Relaxed structures: R-3 ScCl3(0001) on Fd-3m Si(111)

1 cell of ScCl3(0001) on 3 of Si(111), with [1-210] along [1-21]; the film is strained by +4.8% and +4.8% in the plane and −2.1% along its normal. The learned potential PET-MAD placed the film on the substrate, for up to three pairs of terminations. DFT then relaxed up to 6 Å on each side of the interface, with the rest of the substrate held and the rest of the film rigid, and the same atoms of each slab alone.

The interface (24 Cl, 3 H, 8 Sc and 48 Si atoms), relaxed in r2SCAN+rVV10:
83
Lattice="0 6.6516 0 -5.7604 -3.3258 0 0 0 60.48" pbc="T T F"
H -3.829 0.006 6.972
H -5.749 3.332 6.972
H -1.909 3.332 6.972
Si -3.832 0.004 8.466
Si -5.752 3.33 8.466
Si -1.911 3.33 8.466
Si -5.753 1.111 9.222
Si -1.913 1.111 9.222
Si -3.833 4.437 9.222
Si -5.751 1.112 11.571
Si -1.911 1.112 11.571
Si -3.831 4.438 11.571
Si -5.751 -1.106 12.351
Si -3.831 2.22 12.351
Si -1.911 5.546 12.351
Si -1.92 -1.109 14.698
Si -3.84 2.217 14.698
Si 0 2.217 14.698
Si -3.84 0 15.482
Si 0 0 15.482
Si -1.92 3.326 15.482
Si -3.84 0 17.833
Si 0 0 17.833
Si -1.92 3.326 17.833
Si -3.84 -2.217 18.617
Si -1.92 1.109 18.617
Si 0 4.434 18.617
Si -3.84 -2.217 20.969
Si -1.92 1.109 20.969
Si 0 4.434 20.969
Si -1.92 -1.109 21.753
Si -3.84 2.217 21.753
Si 0 2.217 21.753
Si -1.92 -1.109 24.104
Si -3.84 2.217 24.104
Si 0 2.217 24.104
Si -3.84 0 24.888
Si 0 0 24.888
Si -1.92 3.326 24.888
Si -3.846 -0.001 27.245
Si -1.935 3.326 27.246
Si -0.009 6.64 27.246
Si -3.854 -2.219 28.035
Si -1.928 1.105 28.03
Si -0.01 4.426 28.038
Si -3.961 -2.177 30.411
Si -1.847 1.154 30.406
Si -0.018 4.308 30.416
Si -3.862 2.203 30.815
Si -1.942 5.529 30.792
Si -0.025 2.2 31.472
Cl -3.663 -0.002 33.581
Cl -2.087 3.466 33.576
Cl -0.13 6.425 33.573
Sc -0.038 2.187 34.435
Sc -1.96 5.511 35.102
Cl -4.009 -1.965 36.155
Cl -1.645 1.041 36.161
Cl -0.228 4.146 36.16
Cl -3.742 0.048 39.166
Cl -2.207 3.359 39.166
Cl -0.08 6.362 39.167
Sc -3.93 2.147 40.546
Sc -2.008 5.474 40.536
Cl -2.197 0.92 41.916
Cl -3.734 4.261 41.915
Cl -0.097 4.586 41.916
Cl -4.127 0.033 44.915
Cl -2 3.037 44.915
Cl -5.662 3.374 44.915
Sc -3.928 2.148 46.285
Sc -0.09 2.147 46.295
Cl -5.654 0.936 47.664
Cl -2.017 1.26 47.664
Cl -4.117 4.246 47.665
Cl -3.926 -0.324 50.707
Cl -0.309 0.053 50.707
Cl -1.788 3.383 50.706
Sc -0.087 2.147 52.09
Sc -2.009 5.473 52.087
Cl -3.93 -2.02 53.481
Cl -1.77 0.901 53.485
Cl -0.324 4.224 53.483

The strained slab of R-3 ScCl3(0001) alone (24 Cl and 8 Sc atoms), relaxed in r2SCAN+rVV10:
32
Lattice="0 6.6516 0 -5.7604 -3.3258 0 0 0 33.6" pbc="T T F"
Cl -3.959 -0.366 6.732
Cl -0.353 0.038 6.732
Cl -1.805 3.369 6.732
Sc -0.121 2.123 8.126
Sc -2.04 5.45 8.126
Cl -3.963 -2.056 9.509
Cl -1.822 0.891 9.509
Cl -0.338 4.21 9.51
Cl -2.238 3.337 12.55
Cl -3.774 0.026 12.55
Cl -0.112 6.34 12.55
Sc -3.962 2.125 13.93
Sc -2.04 5.452 13.92
Cl -2.229 0.898 15.3
Cl -3.766 4.24 15.299
Cl -0.129 4.564 15.299
Cl -4.159 0.011 18.299
Cl -2.032 3.015 18.299
Cl -5.694 3.352 18.299
Sc -3.96 2.126 19.669
Sc -0.122 2.125 19.679
Cl -5.686 0.914 21.047
Cl -2.049 1.238 21.048
Cl -4.149 4.224 21.049
Cl -3.958 -0.346 24.091
Cl -0.341 0.031 24.091
Cl -1.819 3.361 24.09
Sc -0.119 2.125 25.474
Sc -2.041 5.451 25.471
Cl -3.962 -2.041 26.865
Cl -1.802 0.879 26.868
Cl -0.356 4.202 26.867
